Relaxed structures: amorphous SiO2/HfO2 with an oxide layer of 50% Li and 50% Tc

Each slab has the added oxide between SiO2 below and HfO2 above. Learned potentials melted, quenched and relaxed it. DFT then relaxed only its middle, for up to 12 steps.

A slab (Hf24Li4O112Si24Tc4), relaxed in r2SCAN:
168
Lattice="10.5 0 0 0 10.5 0 0 0 30" pbc="T T F"
O 3.506 0.895 5.222
O 6.03 0.002 5.349
O 0.724 1.404 5.373
O 8.492 1.073 5.45
O 3.828 8.836 5.661
Si 4.524 10.298 5.885
Si 2.151 1.126 6.105
Si 9.848 1.529 6.23
O 1.508 7.546 6.223
Si 7.138 0.727 6.295
O 4.62 3.964 6.334
O 7.426 4.479 6.279
O 1.972 4.996 6.431
O 9.909 5.659 6.513
O 9.697 3.078 6.636
Si 2.565 8.672 6.705
O 1.912 10.171 6.827
O 6.497 2.115 6.866
Si 6.124 3.7 6.937
Si 0.924 6.165 6.897
O 2.488 2.455 7.001
Si 3.104 3.962 7.002
Si 8.919 4.444 6.984
O 4.598 0.019 7.523
O 9.974 0.565 7.543
O 7.571 10.186 7.479
O 3.237 8.404 8.18
Si 8.942 10.105 8.361
O 6.092 4.233 8.481
O 3.309 4.565 8.467
O 0.801 6.593 8.466
O 8.658 4.427 8.603
O 9.435 8.549 8.595
Si 4.135 9.627 8.808
Si 10.324 7.443 9.42
Si 7.292 4.216 9.516
O 5.463 9.198 9.625
O 3.362 0.138 9.808
O 8.972 0.22 9.842
Li 10.163 3.771 9.845
Si 2.624 4.223 9.958
O 1.127 4.623 10.124
O 2.716 2.595 10.232
O 7.729 2.849 10.27
O 9.322 6.464 10.301
O 0.758 8.214 10.496
O 6.84 5.251 10.646
Si 3.51 1.368 10.863
O 3.61 4.963 11.045
O 5.047 1.926 11.172
Si 5.995 9.188 11.16
O 6.656 7.742 11.275
Si 8.733 0.049 11.428
O 7.156 10.246 11.555
Si 8.277 2.893 11.81
O 9.33 4.181 11.776
Si 9.341 5.839 11.813
Si 6.609 6.28 11.875
O 9.06 1.509 12.085
Si 0.372 8.328 12.062
O 9.635 9.402 12.135
O 4.807 9.404 12.205
O 3.054 0.794 12.335
Si 3.964 5.054 12.607
O 10.392 6.817 12.587
Si 5.454 2.432 12.687
O 5.287 6.018 12.73
O 7.996 6.13 12.729
O 6.98 3.025 12.756
O 1.607 8.66 12.988
Si 4.183 0 13.246
O 4.458 3.611 13.171
O 1.634 3.504 13.466
O 2.813 5.731 13.557
O 5.286 1.145 13.654
O 10.17 4.98 14.463
Li 9.059 6.64 14.508
O 6.509 8.111 14.502
Tc 1.355 4.744 14.575
O 3.755 9.698 14.554
Hf 2.412 8.217 14.718
O 1.649 6.497 15.593
O 4.165 7.059 15.756
Tc 5.87 7.51 15.935
O 1.246 9.178 15.87
O 1.667 4.036 16.093
O 9.397 7.165 16.202
O 6.833 6.177 16.432
O 2.739 1.64 16.876
O 4.17 4.147 16.87
O 5.942 8.713 17.126
O 5.437 1.649 17.195
O 9.033 1.802 17.411
Hf 2.626 5.909 17.43
Hf 0.272 8.205 17.351
Tc 4.027 2.541 17.514
Li 2.223 10.233 17.553
Hf 8.666 6.298 17.894
O 2.325 7.848 17.969
Li 5.533 10.324 18.121
O 0.289 6.239 18.224
O 8.282 4.311 18.284
O 8.761 8.242 18.374
O 0.501 9.836 18.472
O 2.196 4.601 18.74
Tc 9.058 2.661 18.84
O 0.093 3.431 18.895
O 4.14 6.272 18.858
O 3.779 10.001 18.952
O 6.902 6.446 19.162
O 3.849 2.593 19.251
O 6.932 10.108 19.335
O 7.247 2.674 19.571
Hf 3.474 8.027 19.768
Hf 7.472 8.268 19.94
O 9.251 1.267 20.063
O 9.096 6.192 20.149
Hf 0.486 5.237 20.215
Hf 3.545 4.842 20.314
Hf 7.37 4.781 20.287
Hf 0.301 10.34 20.342
O 1.63 1.28 20.363
Hf 3.456 0.625 20.551
O 2.197 6.504 20.573
Hf 7.141 0.959 20.687
O 5.344 8.402 20.741
O 5.46 4.264 20.831
O 2.105 9.235 20.844
O 9.083 3.808 20.886
O 9.01 9.161 20.922
O 5.298 1.297 20.966
O 1.909 3.889 20.987
O 0.231 5.073 22.493
O 3.716 5.074 22.493
O 7.22 5.072 22.489
O 0.229 10.324 22.496
O 3.724 10.322 22.5
O 7.228 10.323 22.502
O 0.23 2.546 22.695
O 3.727 2.546 22.693
O 7.232 2.547 22.69
O 0.224 7.798 22.688
O 3.723 7.797 22.694
O 7.225 7.797 22.685
Hf 1.978 3.664 22.981
Hf 5.477 3.663 22.974
Hf 8.981 3.661 22.977
Hf 1.974 8.915 22.981
Hf 5.475 8.914 22.984
Hf 8.976 8.915 22.98
Hf 0.23 1.075 24.084
Hf 3.729 1.077 24.084
Hf 7.23 1.08 24.084
Hf 0.224 6.328 24.078
Hf 3.721 6.325 24.078
Hf 7.223 6.327 24.073
O 5.471 5.034 24.443
O 8.974 5.036 24.444
O 1.98 2.226 24.511
O 5.481 2.226 24.504
O 8.979 2.227 24.511
O 1.974 5.035 24.455
O 1.97 7.477 24.508
O 5.476 7.474 24.506
O 8.971 7.476 24.505
O 1.976 10.283 24.456
O 5.478 10.284 24.457
O 8.983 10.284 24.454

A slab (Hf24Li4O112Si24Tc4), relaxed in r2SCAN:
168
Lattice="10.5 0 0 0 10.5 0 0 0 30" pbc="T T F"
O 4.682 3.587 5.348
O 3.889 1.062 5.432
O 5.248 6.187 5.426
O 7.399 4.626 5.46
O 4.439 8.883 5.522
O 2.062 2.992 5.785
Si 5.783 4.693 5.843
O 0.279 1.008 5.865
O 9.86 3.636 6.036
Si 3.622 2.554 6.071
O 8.658 9.953 6.121
O 9.553 6.292 6.194
Si 5.192 7.603 6.22
Si 4.602 10.347 6.229
O 6.201 0.14 6.397
Si 0.587 2.57 6.357
Si 8.778 4.847 6.36
O 6.732 8.081 6.497
O 0.325 8.695 6.632
Si 10.162 10.208 6.662
Si 7.301 9.563 6.9
Si 10.303 7.266 7.285
O 5.727 4.439 7.436
O 4.367 7.405 7.591
O 3.867 2.398 7.691
O 4.069 10.345 7.775
O 8.222 4.952 7.907
O 1.017 6.368 7.902
O 0.714 2.523 7.972
O 10.142 0.188 8.216
O 9.318 7.638 8.53
O 7.586 9.566 8.502
Si 6.739 4.906 8.593
Si 4.22 1.172 8.717
Si 10.347 1.604 8.983
Si 4.479 6.776 9.064
O 3.241 5.708 9.232
O 5.98 6.185 9.221
O 8.899 2.272 9.291
Si 1.666 6.138 9.404
O 5.667 1.252 9.455
Si 8.511 8.664 9.499
O 6.835 3.863 9.796
O 3.141 1.11 9.913
O 1.755 7.55 10.244
O 4.326 7.931 10.162
O 0.838 5.044 10.287
O 0.615 1.508 10.372
Si 8.078 3.074 10.435
O 9.394 9.607 10.485
O 7.6 7.822 10.577
Si 6.09 1.036 11.021
Si 3.012 8.106 11.116
O 9.019 4.151 11.186
O 6.492 10.022 11.312
O 7.321 2.012 11.417
Si 3.31 0.699 11.474
O 3.163 9.613 11.611
Si 0.015 4.613 11.652
O 4.758 1.28 11.938
Si 7.078 8.643 11.881
Si 0.66 1.64 11.972
Si 9.806 9.586 12.087
O 2.176 1.305 12.441
O 0.564 3.207 12.389
O 3.319 7.143 12.412
O 0.598 8.784 12.397
O 10.004 0.677 12.555
O 5.92 7.906 12.743
O 8.393 8.988 12.813
O 0.222 5.595 12.871
O 5.202 5.422 13.124
Si 4.676 7.032 13.292
Li 0.688 7.285 13.291
O 7.571 3.872 13.865
Li 1.11 4.345 13.95
Tc 6.012 4.296 14.29
O 5.123 2.848 14.441
O 7.8 6.612 14.423
O 4.309 7.245 14.823
O 10.11 8.101 14.855
Tc 8.5 7.867 15.305
O 1.612 9.968 15.315
O 7.446 9.309 15.438
O 9.457 1.794 15.563
O 6.019 5.015 15.822
O 4.287 10.459 15.961
Li 5.155 1.854 16.064
O 2.28 2.001 16.104
O 2.973 4.762 16.09
Tc 2.588 0.327 16.347
O 6.886 1.119 16.627
Hf 4.006 6.408 16.657
Tc 8.534 1.631 16.949
O 8.598 7.374 16.952
Hf 5.998 9.505 16.993
O 5.784 7.586 17.126
O 4.475 2.245 17.744
Hf 2.947 3.62 17.742
O 2.71 7.401 17.689
O 8.469 3.111 17.761
O 2.158 10.451 17.975
O 9.308 0.567 18.103
O 4.559 5.091 18.153
O 7.427 9.342 18.321
O 1.74 5.079 18.621
O 8.246 5.452 18.602
O 4.972 10.266 18.622
O 1.536 2.518 18.82
Hf 7.312 7.179 18.803
Li 10.377 1.875 19.203
O 0.55 8.642 19.398
Hf 1.758 7.009 19.45
Hf 4.946 1.809 19.595
O 5.447 7.456 19.675
O 6.37 3.264 19.888
O 3.674 3.388 20
Hf 8.501 9.932 20.029
Hf 8.163 4.24 20.078
Hf 4.932 5.072 20.092
Hf 1.597 10.122 20.067
O 9.903 3.28 20.247
Hf 1.236 4.042 20.245
O 8.395 8.049 20.179
O 2.95 8.575 20.287
Hf 4.818 9.185 20.286
O 6.716 0.394 20.556
O 10.293 0.479 20.581
O 3.485 0.619 20.606
O 0.254 5.882 20.56
O 6.835 5.744 20.667
O 3.203 5.954 20.662
O 1.551 4.607 22.265
O 5.05 4.607 22.264
O 8.545 4.609 22.267
O 1.561 9.857 22.261
O 5.062 9.857 22.265
O 8.556 9.859 22.262
O 1.553 1.886 22.455
O 5.055 1.885 22.462
O 8.554 1.889 22.458
O 1.555 7.136 22.459
O 5.057 7.136 22.461
O 8.556 7.136 22.46
Hf 3.304 0.772 22.745
Hf 6.805 0.772 22.748
Hf 10.304 0.774 22.74
Hf 3.305 6.023 22.745
Hf 6.804 6.021 22.749
Hf 10.304 6.023 22.747
Hf 1.551 3.358 23.848
Hf 5.051 3.36 23.85
Hf 1.558 8.61 23.847
Hf 8.558 8.61 23.848
Hf 8.551 3.359 23.852
Hf 5.059 8.609 23.851
O 3.3 4.657 24.222
O 6.794 4.654 24.225
O 10.296 4.654 24.221
O 3.309 9.908 24.222
O 6.81 9.905 24.224
O 10.307 9.905 24.214
O 3.299 2.214 24.27
O 6.803 2.212 24.276
O 10.303 2.211 24.272
O 3.306 7.466 24.27
O 6.809 7.462 24.276
O 10.308 7.463 24.275

A slab (Hf24Li4O112Si24Tc4), relaxed in r2SCAN:
168
Lattice="10.5 0 0 0 10.5 0 0 0 30" pbc="T T F"
O 6.337 0.711 5.325
O 6.951 3.549 5.255
O 4.456 2.57 5.626
O 8.089 6.135 5.581
O 9.718 8.455 5.638
Si 6.037 2.273 5.767
O 7.079 8.586 5.807
O 1.895 8.942 5.789
O 0.237 0.528 5.932
Si 7.242 4.876 6.228
Si 8.378 7.651 6.173
Si 0.393 9.435 6.231
Si 6.135 9.835 6.247
O 2.039 2.406 6.262
O 3.613 6.975 6.317
O 4.548 9.423 6.297
O 5.799 5.492 6.621
Si 3.227 8.515 6.644
Si 0.662 1.818 6.838
O 9.952 2.892 6.753
Si 3.451 2.865 6.881
O 3.433 4.455 7.164
Si 4.321 5.8 7.187
O 6.229 2.314 7.364
O 8.01 4.345 7.572
O 6.647 10.227 7.744
O 8.595 7.397 7.76
O 0.296 9.447 7.844
Si 8.977 3.139 8.036
O 2.76 8.645 8.218
O 3.767 2.085 8.299
Si 6.831 1.205 8.365
O 0.946 1.65 8.449
O 8.358 1.677 8.467
O 4.397 6.359 8.684
Si 1.286 8.733 8.906
O 0.512 7.299 9.082
Si 9.379 7.395 9.156
O 9.786 3.473 9.391
O 5.962 1.364 9.7
Si 4.399 1.837 9.774
Si 0.614 2.573 9.764
O 8.928 6.084 10.007
O 8.916 8.707 9.977
O 1.675 3.739 10.121
Li 7.242 5.059 10.17
Si 4.434 6.459 10.312
O 1.257 9.531 10.285
O 3.608 0.67 10.561
O 4.38 3.174 10.676
O 4.79 8.015 10.687
O 2.897 6.038 10.803
O 5.673 5.611 10.921
O 0.457 1.527 10.976
Si 1.854 4.87 11.298
Si 0.75 0.005 11.483
Si 9.282 5.939 11.633
Si 8.728 8.851 11.596
O 0.323 5.351 11.748
O 7.141 9.12 11.817
Si 5.613 8.505 12.025
O 7.902 5.179 12.071
O 9.824 9.964 12.082
Si 3.584 0.389 12.181
Si 4.125 3.355 12.286
O 9.235 7.439 12.253
O 2.016 0.031 12.517
O 2.666 4.099 12.494
O 4.652 9.727 12.577
Si 6.341 5.546 12.805
O 3.976 1.826 12.881
O 5.837 7.161 12.912
O 5.273 4.248 12.959
O 8.216 2.733 13.836
O 6.643 0.487 14.171
O 3.325 7.621 14.285
O 0.357 3.369 14.409
O 6.897 5.463 14.357
Tc 9.332 2.963 15.08
Li 2.166 3.352 15.215
O 2.068 5.428 15.272
Tc 3.223 6.61 15.617
Tc 5.95 0.515 15.689
O 4.973 1.975 15.693
O 4.942 9.64 15.775
O 9.499 1.496 15.922
O 4.76 5.878 15.984
O 8.737 4.282 16.093
Hf 6.92 5.42 16.286
O 7.32 0.197 16.749
O 7.354 7.218 16.835
Li 5.934 8.408 16.838
O 2.754 3.258 16.94
O 2.746 7.514 17.028
O 2.288 10.456 17.018
Li 9.32 10.209 17.154
O 6.327 3.688 17.31
Hf 4.579 2.784 17.689
O 5.362 1.111 18.226
O 0.116 0.765 18.288
O 0.022 3.057 18.508
Tc 1.749 0.195 18.588
O 1.109 5.711 18.641
O 6.143 5.745 18.645
O 5.938 8.844 18.633
O 0.661 8.907 18.649
Hf 1.794 3.798 18.702
O 8.67 5.536 18.662
O 8.479 9.191 18.653
O 8.072 2.038 18.895
Hf 7.497 7.34 18.947
Hf 7.107 0.248 19.057
O 2.522 1.702 19.056
Hf 7.521 3.938 19.138
Hf 2.006 7.484 19.073
O 3.876 4.117 19.176
O 2.995 9.465 19.442
O 3.711 7.068 19.997
Hf 9.868 2.008 20.188
Hf 4.948 5.463 20.237
Hf 10.105 5.516 20.23
Hf 4.811 8.911 20.277
Hf 9.873 9.171 20.285
O 8.954 7.309 20.396
O 8.717 0.312 20.537
O 0.82 0.274 20.627
O 8.957 3.831 20.599
O 6.251 3.941 20.648
O 6.012 0.014 20.682
O 1.078 3.887 20.68
O 0.94 7.268 20.726
O 6.179 7.293 20.697
O 10.23 2.023 22.35
O 4.979 2.023 22.357
O 4.98 5.523 22.357
O 10.23 5.524 22.351
O 4.981 9.022 22.356
O 10.231 9.022 22.352
O 2.259 9.018 22.548
O 2.258 2.018 22.552
O 7.506 2.018 22.552
O 2.258 5.518 22.55
O 7.506 5.519 22.551
O 7.508 9.017 22.552
Hf 1.146 0.268 22.835
Hf 6.395 0.267 22.841
Hf 1.145 3.768 22.835
Hf 6.394 3.768 22.84
Hf 1.145 7.268 22.834
Hf 6.394 7.268 22.84
Hf 3.73 2.017 23.941
Hf 8.983 2.018 23.936
Hf 3.73 5.517 23.941
Hf 8.982 5.518 23.937
Hf 3.73 9.017 23.939
Hf 8.983 9.016 23.938
O 5.026 0.27 24.313
O 10.277 0.272 24.308
O 5.026 3.77 24.314
O 10.277 3.769 24.307
O 5.026 7.271 24.314
O 10.278 7.271 24.309
O 2.585 0.268 24.363
O 7.838 0.268 24.364
O 2.585 3.769 24.363
O 7.837 3.768 24.363
O 2.584 7.268 24.362
O 7.837 7.267 24.365

A slab (Hf24Li4O112Si24Tc4), relaxed in r2SCAN:
168
Lattice="10.5 0 0 0 10.5 0 0 0 30" pbc="T T F"
O 7.549 8.555 5.216
O 9.002 6.321 5.397
O 10.416 8.448 5.353
O 5.518 10.246 5.56
O 6.22 2.295 5.747
Si 8.935 7.883 5.757
O 3.552 1.296 5.857
O 8.865 1.651 5.94
O 2.024 6.709 6.01
O 2.268 9.375 5.969
O 0.997 1.225 6.086
Si 5.123 1.172 6.237
O 8.237 4.099 6.207
O 0.493 4.634 6.155
Si 1.264 8.144 6.256
Si 6.49 9.203 6.295
Si 9.44 5.14 6.425
Si 2.34 0.419 6.491
Si 7.66 2.62 6.459
Si 10.136 1.412 6.91
Si 1.809 5.321 6.876
O 3.163 4.462 7.178
O 5.609 8.139 7.15
O 7.305 10.165 7.343
O 8.773 8.165 7.365
O 9.89 0.076 7.789
O 0.75 8.021 7.805
O 5.156 1.197 7.875
O 10.246 2.674 7.939
O 9.471 5.821 7.903
O 2.434 0.303 8.101
O 7.465 2.416 8.063
Si 8.641 9.618 8.067
O 1.423 5.681 8.429
O 5.323 3.706 8.575
Si 4.047 4.688 8.57
O 4.529 6.225 8.582
Si 0.167 6.698 8.602
Si 5.025 7.752 8.626
Si 6.013 2.256 8.772
O 3.753 8.69 9.043
Si 2.854 10.002 9.427
Si 10.291 2.776 9.531
O 8.449 9.409 9.636
Li 8.475 5.4 9.725
O 6.305 7.783 9.664
O 3.312 4.312 9.945
O 1.332 2.555 9.952
O 9.804 4.232 10.141
O 10.134 7.023 10.057
O 9.309 1.721 10.254
O 6.209 1.792 10.292
O 1.478 9.682 10.26
O 3.725 0.459 10.39
Si 7.323 8.687 10.561
Si 2.297 3.5 10.877
O 6.447 9.828 11.225
Si 6.37 0.883 11.642
O 1.341 4.548 11.626
Si 9.836 7.371 11.637
O 8.256 7.808 11.583
Si 10.229 4.453 11.77
O 7.638 4.733 11.759
Si 1.036 9.891 11.824
Si 3.513 0.965 11.925
Si 9.292 1.614 11.88
O 2.975 2.477 11.907
O 10.355 0.435 12.193
O 0.384 8.44 12.215
O 7.773 1.319 12.352
O 9.926 5.939 12.378
O 5.018 1.057 12.54
O 9.832 3.038 12.479
O 2.406 10.42 12.573
O 5.597 6.442 12.733
O 3.514 4.944 13.238
Tc 6.81 5.343 13.245
O 6.423 9.614 13.921
O 6.117 4.011 14.192
O 7.917 6.148 14.277
O 1.327 3.59 14.372
Tc 2.863 4.531 14.711
O 3.645 2.82 14.925
O 1.915 5.909 15.16
O 9.898 1.084 15.304
O 0.631 9.007 15.273
Tc 6.485 9.861 15.607
O 6.299 1.182 15.771
O 1.854 1.003 15.903
O 7.892 8.814 15.895
Hf 0.285 2.944 15.96
Hf 5.349 3.045 15.974
O 4.106 4.92 16.114
O 9.412 4.251 16.216
O 5.086 9.114 16.179
Tc 0.422 10.403 16.175
Li 0.663 6.801 16.275
O 1.931 3.558 17.096
O 6.593 3.999 17.211
O 9.715 9.925 17.438
O 9.673 6.769 17.537
O 0.257 1.922 17.699
O 1.597 10.059 17.733
O 4.42 2.661 17.806
Hf 8.414 4.967 17.797
O 1.942 6.677 17.764
O 7.101 6.656 17.772
O 6.975 9.998 17.828
Hf 2.616 1.481 17.927
Hf 2.962 4.999 18.047
Hf 8.27 8.303 18.002
Li 2.912 8.556 18.363
O 3.967 0.207 18.546
Li 8.036 1.052 18.538
O 8.273 2.976 18.642
O 4.595 8.124 19.029
Hf 6.128 3.247 19.131
O 4.668 4.978 19.089
O 9.886 4.844 19.229
Hf 0.507 6.635 19.25
Hf 5.595 9.951 19.302
Hf 5.806 6.628 19.357
Hf 0.338 9.997 19.407
Hf 10.152 2.745 19.485
O 9.677 8.345 19.486
O 6.51 1.342 19.737
O 1.699 1.43 19.735
O 9.459 0.942 19.825
O 7.125 4.932 19.802
O 1.914 4.985 19.759
O 7.07 8.327 19.795
O 1.68 8.387 19.84
O 0.578 3.101 21.423
O 5.826 3.098 21.433
O 0.579 6.594 21.423
O 5.828 6.595 21.432
O 0.582 10.093 21.423
O 5.831 10.095 21.431
O 3.106 3.09 21.625
O 8.353 3.094 21.628
O 3.106 6.59 21.627
O 8.355 6.593 21.628
O 3.109 10.09 21.622
O 8.356 10.092 21.624
Hf 1.996 1.339 21.907
Hf 7.243 1.342 21.916
Hf 1.993 4.84 21.91
Hf 7.241 4.844 21.918
Hf 1.996 8.339 21.907
Hf 7.244 8.343 21.916
Hf 4.577 3.089 23.017
Hf 9.831 3.093 23.01
Hf 4.578 6.589 23.017
Hf 9.832 6.591 23.012
Hf 4.579 10.089 23.014
Hf 9.832 10.091 23.008
O 0.626 1.345 23.377
O 3.432 1.338 23.438
O 5.874 1.343 23.388
O 8.687 1.342 23.438
O 0.625 4.845 23.384
O 3.431 4.837 23.44
O 5.872 4.844 23.391
O 8.684 4.843 23.441
O 0.626 8.341 23.379
O 3.432 8.341 23.438
O 5.874 8.342 23.388
O 8.686 8.344 23.439

A slab (Hf24Li4O112Si24Tc4), relaxed in r2SCAN:
168
Lattice="10.5 0 0 0 10.5 0 0 0 30" pbc="T T F"
O 5.884 4.93 5.246
O 6.747 2.186 5.332
O 7.482 9.965 5.398
O 4.007 6.961 5.531
O 6.456 7.503 5.544
O 4.28 2.982 5.695
O 2.08 8.963 5.739
O 2.395 1.121 5.814
Si 5.82 3.424 5.902
O 1.711 3.65 5.898
O 1.597 6.34 5.868
Si 5.43 6.338 5.974
Si 7.099 0.85 6.199
Si 2.645 7.499 6.22
Si 7.484 8.54 6.21
Si 2.865 2.581 6.335
O 9.919 5.189 6.318
O 8.898 7.745 6.257
Si 1.023 4.974 6.509
Si 1.762 10.338 6.569
O 0.201 0.15 6.898
O 5.765 0.5 7.098
Si 9.241 6.435 7.147
O 8.332 1.097 7.219
O 6.34 3.605 7.443
O 5.428 6.012 7.589
O 7.943 5.783 7.838
O 2.886 7.628 7.825
O 7.07 8.876 7.758
O 3.097 2.569 7.935
Si 9.657 0.679 8.029
O 2.472 10.2 8.013
O 1.308 4.886 8.111
Si 6.574 5.019 8.226
O 10.321 6.966 8.268
Si 6.027 9.979 8.349
Si 3.154 8.936 8.747
O 10.076 2.051 8.823
O 4.735 9.194 8.877
O 9.428 9.964 9.043
Si 0.497 5.765 9.176
Si 3.088 2.678 9.534
O 6.549 0.256 9.641
O 9.909 4.643 9.658
O 6.554 4.917 9.823
O 4.279 3.705 9.946
Si 10.492 3.136 9.956
O 1.625 3.159 10.078
O 2.488 8.742 10.208
O 1.488 6.166 10.345
O 3.376 1.362 10.435
Si 5.692 3.847 10.724
Li 7.211 7.015 10.726
Si 9.204 9.728 10.651
O 6.58 2.514 10.859
Si 7.019 0.973 10.996
O 8.221 8.552 11.042
O 8.587 0.684 11.158
O 0.213 9.68 11.258
O 10.019 2.944 11.502
Si 1.621 8.969 11.574
Si 1.828 6.142 11.941
O 5.805 7.151 11.929
O 5.491 4.479 12.17
O 3.382 5.945 12.245
O 6.327 0.332 12.35
Hf 2.886 1.276 12.349
Li 6.715 8.722 12.3
O 1.353 7.607 12.406
O 0.9 4.995 12.611
O 2.461 9.932 12.556
Si 4.982 6.011 12.65
Si 0.357 3.492 12.778
O 1.53 2.448 13.095
O 4.389 1.723 13.461
Si 5.902 1.169 13.715
O 6.727 2.478 14.071
O 9.883 3.45 14.118
O 5.236 5.82 14.224
O 5.813 0.047 14.918
O 10.2 0.71 14.98
Hf 5.602 4.027 14.985
Tc 10.144 2.292 15.522
O 3.545 7.729 15.713
O 3.302 0.201 15.832
O 3.902 3.951 15.997
O 1.573 5.871 16.054
O 7.354 7.988 16.05
O 1.063 2.63 16.349
O 6.893 4.407 16.313
Tc 4.825 0.437 16.497
O 5.65 2.036 16.523
O 8.837 2.457 16.6
Tc 2.335 7.205 16.745
O 1.119 8.462 16.937
O 9.361 6.513 17.243
Tc 8.292 7.819 17.421
O 5.337 9.708 17.509
O 9.236 9.261 17.672
Hf 3.653 3.382 17.834
Hf 7.029 3.16 17.909
O 3.761 1.38 18.066
O 2.983 6.706 18.298
Li 10.09 5.197 18.526
O 5.334 3.763 18.725
O 7.348 1.373 18.788
Hf 0.607 9.468 18.806
O 2.118 4.023 18.898
O 8.395 4.22 18.903
O 7.327 7.555 18.854
O 2.782 9.323 18.884
O 1.295 0.844 19.308
O 0.817 7.852 19.827
Hf 3.285 0.5 19.929
Hf 2.851 7.741 20.294
O 9.832 10.161 20.298
O 4.837 7.616 20.385
O 5.145 0.63 20.45
O 10.384 5.32 20.484
Hf 7.039 0.743 20.599
Hf 1.542 4.188 20.764
Hf 8.72 4.202 20.805
O 10.317 2.875 20.903
Hf 6.656 7.586 20.879
Hf 0.422 1.054 21.096
O 2.399 2.2 21.243
O 2.507 5.907 21.293
O 7.751 5.943 21.335
Li 0.058 7.103 21.349
O 7.466 9.343 21.266
O 2.627 9.53 21.345
O 7.779 2.443 21.372
O 1.194 0.669 22.988
O 6.445 0.666 22.99
O 1.19 4.156 22.998
O 6.441 4.155 22.992
O 1.192 7.655 22.987
O 6.443 7.656 22.985
O 3.719 0.659 23.178
O 8.969 0.662 23.186
O 3.715 4.155 23.192
O 8.966 4.159 23.195
O 3.715 7.653 23.176
O 8.966 7.66 23.183
Hf 2.599 2.406 23.478
Hf 7.851 2.41 23.48
Hf 2.598 5.903 23.477
Hf 7.851 5.908 23.474
Hf 2.603 9.406 23.465
Hf 7.853 9.411 23.473
Hf 5.185 0.656 24.569
Hf 10.438 0.66 24.572
Hf 5.186 4.154 24.575
Hf 10.434 4.158 24.581
Hf 5.183 7.653 24.564
Hf 10.435 7.659 24.57
O 6.474 2.408 24.949
O 1.225 5.911 24.948
O 6.474 5.907 24.941
O 1.226 9.411 24.932
O 6.474 9.407 24.936
O 1.226 2.406 24.951
O 4.035 2.402 25.004
O 9.287 2.409 25.008
O 4.036 5.909 25
O 9.285 5.914 25.003
O 4.036 9.404 24.99
O 9.287 9.409 25.001
